Relaxed surfaces of Lu2C (P42/mnm)

Miller indices refer to the conventional cell with roughly a = 5.7 Å, c = 3.5 Å. A slab's termination, or an adsorbate's site, needn't be the most stable one. Unless it was free, the lattice is the bulk crystal's, which may come from another functional.

A (100) slab (6 C and 12 Lu atoms), relaxed in r2SCAN+D4 with the first 8 atoms held:
18
Lattice="3.4767 0 0 0 5.8137 0 0 0 31.5037" pbc="T T F"
C 0 0 12.256
Lu 1.738 1.177 13.434
Lu 0 4.084 13.986
C 1.738 2.907 15.163
Lu 0 1.73 16.341
Lu 1.738 4.636 16.893
C 0 0 18.07
Lu 1.738 1.177 19.247
Lu 1.738 1.502 7.583
Lu 0 4.22 8.277
C 1.738 2.971 9.322
Lu 0 1.654 10.439
Lu 1.738 4.584 11.17
Lu 0 4.112 19.651
C 1.738 3.175 21
C 0 0.237 21.06
Lu 0 2.177 22.13
Lu 1.738 5.127 22.171

A (101) slab (10 C and 20 Lu atoms), relaxed in r2SCAN+D4:
30
Lattice="5.8137 0 0 0 6.7739 0 0 0 28.9507" pbc="T T F"
Lu 3.99 3.018 7.784
Lu 4.731 6.405 7.784
C 5.649 1.681 8.608
C 3.071 5.068 8.608
Lu 1.832 0.274 9.307
Lu 1.074 3.661 9.307
Lu 4.727 1.536 10.713
Lu 3.993 4.923 10.713
C 2.861 0.154 11.495
C 0.046 3.54 11.495
Lu 1.84 2.149 12.325
Lu 1.067 5.536 12.325
Lu 4.762 3.351 13.649
Lu 3.959 6.738 13.649
C 2.907 1.966 14.475
C 0 5.353 14.475
Lu 1.052 0.581 15.302
Lu 1.855 3.968 15.302
Lu 3.974 1.783 16.626
Lu 4.747 5.17 16.626
C 5.768 0.392 17.456
C 2.953 3.779 17.456
Lu 1.086 2.397 18.237
Lu 1.821 5.783 18.237
Lu 4.739 0.271 19.643
Lu 3.981 3.658 19.643
C 0.164 2.252 20.343
C 2.743 5.639 20.343
Lu 1.824 0.914 21.166
Lu 1.083 4.301 21.166

A (210) slab (20 C and 40 Lu atoms), relaxed in r2SCAN+D4:
60
Lattice="3.4767 0 0 0 25.9995 0 0 0 28.2398" pbc="T T F"
Lu 1.738 1.292 8.31
Lu 1.738 14.134 8.505
Lu 0 7.195 8.768
Lu 0 20.313 8.77
C 0 15.642 8.984
C 0 2.631 9.052
Lu 1.738 17.274 9.091
Lu 0 10.899 9.184
Lu 0 24.356 9.557
Lu 1.738 4.115 9.668
C 1.738 6.443 10.072
C 1.738 19.54 10.073
C 1.738 25.825 10.054
Lu 1.738 8.854 11.001
Lu 0 1.428 11.131
Lu 1.738 21.789 11.216
Lu 0 15.157 11.272
C 0 10.468 11.41
Lu 0 18.793 11.707
C 0 23.358 11.702
Lu 0 6.047 11.838
Lu 1.738 12.083 11.806
Lu 1.738 24.903 12.266
C 1.738 14.373 12.723
C 1.738 1.241 12.937
Lu 1.738 3.611 13.502
Lu 0 9.603 13.793
Lu 1.738 16.607 13.758
Lu 0 22.629 14.006
C 0 5.2 14.12
C 0 18.2 14.12
Lu 0 13.771 14.234
Lu 0 0.797 14.446
Lu 1.738 19.793 14.481
Lu 1.738 6.788 14.738
C 1.738 9.159 15.302
C 1.738 22.026 15.517
Lu 1.738 11.496 15.974
Lu 0 4.353 16.402
Lu 1.738 24.316 16.434
C 0 13.041 16.537
Lu 0 17.607 16.533
C 0 25.932 16.829
Lu 1.738 14.61 17.024
Lu 0 21.243 16.968
Lu 0 8.972 17.108
Lu 1.738 1.546 17.239
C 1.738 3.957 18.168
C 1.738 10.575 18.186
C 1.738 16.859 18.166
Lu 1.738 6.285 18.572
Lu 0 12.043 18.682
Lu 1.738 19.125 19.148
Lu 0 25.501 19.056
C 0 7.769 19.188
C 0 20.757 19.256
Lu 0 3.205 19.471
Lu 0 16.086 19.469
Lu 1.738 22.265 19.735
Lu 1.738 9.108 19.929

A (301) slab (14 C and 28 Lu atoms), relaxed in r2SCAN+D4:
42
Lattice="5.8137 0 0 0 11.9409 0 0 0 27.0889" pbc="T T F"
Lu 4.71 3.443 8.091
Lu 3.868 9.612 8.26
Lu 2.081 5.191 9.082
Lu 0.807 11.154 9.112
C 3.04 3.116 9.452
C 5.645 9.064 9.464
Lu 4.867 6.85 9.67
Lu 3.85 0.817 9.816
C 2.846 10.651 9.967
Lu 1.025 2.382 10.713
Lu 1.888 8.377 10.673
C 3.017 6.156 10.944
C 5.769 0.242 11.021
Lu 3.988 3.97 11.431
Lu 4.723 9.971 11.414
Lu 1.918 11.327 12.312
Lu 1.041 5.438 12.376
C 0.08 3.291 12.711
C 2.879 9.143 12.764
Lu 3.928 7.038 12.992
Lu 4.865 1.099 13.073
Lu 1.958 2.453 14.016
Lu 1.021 8.456 14.097
C 5.785 6.35 14.325
C 2.986 0.261 14.378
Lu 3.948 10.056 14.713
Lu 4.824 4.166 14.777
Lu 1.816 5.523 15.675
Lu 1.081 11.523 15.658
C 2.862 3.311 16.068
C 0.11 9.338 16.145
Lu 3.932 1.171 16.376
Lu 4.794 7.116 16.415
C 5.753 4.843 17.122
Lu 0.943 2.736 17.273
Lu 1.96 8.643 17.419
C 0.133 0.436 17.637
C 2.738 6.43 17.625
Lu 3.714 4.339 17.977
Lu 4.988 10.303 18.007
Lu 0.961 5.881 18.828
Lu 1.803 0.109 18.998

A (210) slab (10 C and 20 Lu atoms), relaxed in r2SCAN+D4 with the first 10 atoms held:
30
Lattice="3.4767 0 0 0 12.9998 0 0 0 27.4663" pbc="T T F"
C 0 10.4 11.52
Lu 0 5.973 11.799
Lu 1.738 11.979 12.046
C 1.738 1.3 12.82
Lu 1.738 3.62 13.593
Lu 0 9.626 13.84
C 0 5.2 14.12
Lu 0 0.773 14.399
Lu 1.738 6.779 14.646
C 1.738 9.1 15.42
Lu 1.738 1.402 8.201
Lu 0 7.289 8.712
C 0 2.739 8.97
Lu 0 11.443 9.372
Lu 1.738 4.225 9.523
C 1.738 12.896 9.894
C 1.738 6.556 10.016
Lu 1.738 8.869 11.036
Lu 0 1.558 11.069
Lu 1.738 11.391 16.294
Lu 0 4.523 16.492
C 0 12.981 16.742
Lu 0 8.455 16.937
Lu 1.738 1.625 17.169
C 1.738 3.977 18.183
Lu 1.738 6.259 18.934
Lu 0 12.522 18.967
C 0 7.868 19.207
Lu 0 3.192 19.479
Lu 1.738 9.334 19.76

A (310) slab (12 C and 24 Lu atoms), relaxed in r2SCAN+D4 with the first 14 atoms held:
36
Lattice="3.4767 0 0 0 18.3844 0 0 0 26.2707" pbc="T T F"
C 1.738 5.515 11.297
C 0 14.708 11.297
Lu 0 0.745 11.646
Lu 1.738 16.197 12.041
Lu 1.738 7.703 12.391
Lu 0 4.771 12.786
C 1.738 0 13.135
C 0 9.192 13.135
Lu 0 13.614 13.485
Lu 1.738 10.681 13.88
Lu 1.738 2.188 14.229
Lu 0 17.64 14.625
C 0 3.677 14.974
C 1.738 12.869 14.974
Lu 0 11.907 8.041
Lu 1.738 9.113 8.257
Lu 1.738 0.756 8.655
Lu 0 16.098 9.347
C 1.738 11.122 9.354
C 0 1.992 9.567
Lu 0 6.43 9.91
C 1.738 17.395 10.048
Lu 1.738 3.395 10.232
Lu 1.738 13.271 10.604
Lu 0 10.234 10.912
Lu 0 7.973 15.196
Lu 1.738 5.133 15.678
Lu 1.738 15.14 16.024
C 0 10.105 16.101
Lu 0 12.271 16.411
C 0 16.616 16.73
C 1.738 7.263 16.877
Lu 0 2.782 17.097
Lu 1.738 9.518 17.421
Lu 1.738 17.92 17.578
Lu 0 6.472 18.135

A (310) slab (12 C and 24 Lu atoms), relaxed in r2SCAN+D4 with the first 15 atoms held:
36
Lattice="3.4767 0 0 0 18.3844 0 0 0 25.9214" pbc="T T F"
Lu 0 2.932 10.948
C 0 7.354 11.297
C 1.738 16.546 11.297
Lu 0 11.775 11.646
Lu 1.738 8.843 12.041
Lu 1.738 0.349 12.391
Lu 0 15.801 12.786
C 0 1.838 13.135
C 1.738 11.031 13.135
Lu 0 6.26 13.485
Lu 1.738 3.328 13.88
Lu 1.738 13.218 14.229
Lu 0 10.286 14.625
C 1.738 5.515 14.974
C 0 14.708 14.974
Lu 0 4.53 8.047
Lu 1.738 1.528 8.636
Lu 1.738 11.785 8.644
C 1.738 3.796 9.337
Lu 0 8.743 9.335
C 0 13.016 9.569
Lu 0 17.133 9.823
C 0 0.923 9.936
C 1.738 10.039 10.039
Lu 1.738 14.353 10.328
Lu 1.738 5.937 10.57
Lu 0 0.84 15.362
Lu 1.738 16.236 15.626
Lu 1.738 7.721 16.131
Lu 0 4.673 16.385
C 0 9.256 16.736
C 1.738 18.378 16.875
Lu 0 13.858 17.089
Lu 1.738 10.58 17.554
Lu 1.738 1.948 18.015
Lu 0 17.486 18.162

A (310) slab (12 C and 24 Lu atoms), relaxed in r2SCAN+D4 with the first 14 atoms held:
36
Lattice="3.4767 0 0 0 18.3844 0 0 0 25.9214" pbc="T T F"
Lu 1.738 16.197 10.948
Lu 1.738 7.703 11.297
Lu 0 4.771 11.692
C 1.738 0 12.041
C 0 9.192 12.041
Lu 0 13.614 12.391
Lu 1.738 10.681 12.786
Lu 1.738 2.188 13.135
Lu 0 17.64 13.531
C 0 3.677 13.88
C 1.738 12.869 13.88
Lu 0 8.098 14.229
Lu 1.738 5.166 14.625
Lu 1.738 15.057 14.974
Lu 1.738 0.608 7.588
Lu 0 15.969 8.045
C 0 1.884 8.475
Lu 0 6.454 8.788
Lu 1.738 3.372 9.104
Lu 1.738 13.456 9.271
C 1.738 5.588 10.014
Lu 0 10.506 10.091
C 0 14.877 10.062
Lu 0 0.734 10.556
C 1.738 11.826 10.771
C 1.738 1.043 15.151
Lu 0 12.135 15.366
Lu 0 2.363 15.83
C 1.738 7.281 15.907
C 0 16.376 15.859
Lu 1.738 17.798 16.65
Lu 1.738 9.497 16.818
Lu 0 6.415 17.134
C 0 10.985 17.447
Lu 0 15.285 17.877
Lu 1.738 12.261 18.333

A (311) slab (28 C and 56 Lu atoms), relaxed in r2SCAN+D4:
84
Lattice="10.7679 0 0 -1.7876 13.4294 0 0 0 26.6165" pbc="T T F"
Lu 9.423 3.255 8.377
Lu 8.474 10.007 8.447
Lu 4.325 6.004 8.499
Lu 8.768 6.616 8.536
Lu 3.302 12.725 8.468
Lu 7.645 13.387 8.493
C 6.546 6.359 8.821
Lu 3.756 9.265 8.835
Lu 4.623 2.489 8.865
C 5.398 13.149 9.104
C 2.667 7.323 9.34
C 3.441 0.591 9.363
Lu 1.236 5.398 9.761
C 8.544 11.771 9.813
Lu 0.154 12.069 9.827
C 9.82 1.74 9.924
Lu 1.447 2.021 9.931
C 8.905 8.41 9.971
Lu 0.546 8.689 9.99
Lu 6.502 8.063 10.28
Lu 7.421 1.509 10.379
Lu 6.787 4.7 10.401
Lu 6.026 11.35 10.35
C 5.512 2.725 10.944
C 4.641 9.45 10.922
Lu 4.235 0.805 11.547
C 1.343 3.796 11.505
Lu 3.392 7.505 11.545
C 0.459 10.472 11.57
Lu 2.811 10.823 11.637
Lu 9.707 3.529 11.668
Lu 3.716 4.145 11.663
Lu 8.828 10.196 11.685
Lu 10.02 0.002 11.815
Lu 9.112 6.773 11.922
C 7.849 4.84 12.567
C 6.909 11.536 12.578
Lu 5.659 9.595 13.128
Lu 6.57 2.904 13.199
Lu 1.162 5.544 13.197
C 2.769 12.572 13.236
Lu 0.32 12.253 13.253
Lu 1.517 2.139 13.417
C 3.53 5.901 13.38
Lu 5.979 6.219 13.364
Lu 5.137 12.929 13.419
Lu 0.64 8.878 13.488
C 0.237 0.204 14.049
C -0.61 6.936 14.038
Lu 7.955 11.7 14.694
Lu 8.834 5.041 14.801
Lu 9.147 1.514 14.948
Lu 8.239 8.277 14.931
Lu 4.37 0.898 14.954
Lu 3.488 7.649 14.98
C 5.84 8.001 15.047
C 6.744 1.247 15.112
Lu 3.852 4.238 15.07
Lu 2.907 10.968 15.071
C 2.575 2.319 15.673
C 1.658 9.023 15.695
Lu 1.3 0.344 16.215
Lu 0.666 3.534 16.237
Lu 0.273 7.123 16.266
Lu -0.203 10.41 16.337
Lu 5.753 9.784 16.626
C 8.161 10.063 16.645
Lu 6.639 3.022 16.685
C 9.034 3.303 16.693
Lu 6.145 6.404 16.789
C 8.523 6.701 16.803
Lu 5.063 13.075 16.855
C 4.645 4.452 17.254
C 3.632 11.15 17.277
C 0.901 5.324 17.513
Lu 3.464 2.554 17.751
Lu 2.543 9.208 17.782
C -0.247 12.114 17.796
Lu 9.422 5.086 18.123
Lu 2.997 5.748 18.149
Lu 8.299 11.857 18.08
Lu 1.974 12.469 18.118
Lu 9.432 1.788 18.239
Lu 8.593 8.466 18.17
